Relaxed point defects in Na3Te2Ga3O12 (Ia-3d)

Each is one defect in a periodic cell, named by the atoms that it adds and removes. Nearby atoms may have rearranged, and its site needn't be the most stable one. Unless it was free, the lattice is the bulk crystal's, which may come from another functional.

One interstitial Na atom (Ga12Na13O48Te8), relaxed in r2SCAN with the lattice free:
81
Lattice="6.2435 6.2282 -6.2282 6.2282 6.2435 6.2282 6.2128 -6.2128 6.2128" pbc="T T T"
O 7.57 3.688 -3.537
Na 7.796 6.234 -3.108
Te 9.363 9.351 -3.1
O 9.729 4.915 -2.556
O 5.859 5.654 -1.804
Na 6.499 3.375 -1.563
O 8.777 2.735 -1.323
O 3.605 3.464 -1.299
O 9.942 8.95 -1.314
O 8.038 6.605 -0.57
O 11.896 4.43 -0.389
Ga 9.356 1.564 -0.009
Na 9.357 4.672 -0.018
Ga 9.348 7.781 -0.016
Te 12.455 12.45 -0.008
Na 2.85 1.551 0.261
O 5.743 1.814 0.35
O 6.812 4.446 0.411
O 11.877 10.651 0.367
O 1.779 -0.423 0.574
O 8.099 0.341 0.568
O 10.662 6.61 0.562
O 9.909 2.74 1.301
Na 12.448 3.111 1.543
Ga 12.471 9.352 1.54
Ga 6.232 3.119 1.562
O 12.076 0.573 1.785
O 12.876 5.657 1.77
O 5.884 -0.58 1.862
O 9.677 -1.237 2.519
O 3.49 1.31 2.54
O 8.929 4.899 2.528
O 7.531 2.525 2.735
O 4.923 3.682 2.733
Na 10.902 5.97 2.841
O 11.166 8.863 2.752
Ga 4.661 -0.004 3.118
Na 7.781 0.043 3.142
Ga 10.9 0.019 3.095
Te 9.33 3.103 3.11
Ga 7.777 6.226 3.107
Ga 14.028 6.236 3.097
O 7.462 -2.531 3.44
O 13.767 2.559 3.476
O 11.143 3.691 3.481
O 8.989 7.53 3.596
O 9.732 1.317 3.69
O 15.201 4.938 3.691
O 5.83 0.591 4.417
O 6.606 5.663 4.416
O 12.816 6.725 4.401
Ga 6.206 -3.108 4.663
Na 6.226 3.117 4.665
Ga 12.457 3.113 4.652
Na 10.902 7.794 4.665
O 8.771 3.498 4.914
O 8.03 -0.364 5.624
O 16.882 6.639 5.625
O 10.639 5.881 5.734
O 6.784 -4.422 5.834
O 11.863 1.815 5.821
O 13.033 4.369 5.875
Ga 9.329 -1.537 6.218
Te 6.231 0.011 6.202
Te 12.442 0.029 6.222
Na 9.336 1.566 6.217
Ga 9.334 4.669 6.223
Na 15.607 4.688 6.173
Te 12.52 6.177 6.283
O 6.79 1.815 6.597
O 10.638 -0.366 6.781
O 8.75 -2.688 7.545
O 14.985 2.791 7.453
O 9.928 3.496 7.522
Na 12.411 3.09 7.772
O 12.817 0.607 8.021
O 8.955 1.317 8.762
Na 10.887 0.015 9.327
Te 9.35 3.121 9.321
Te 15.498 3.199 9.26
O 11.136 2.542 9.722
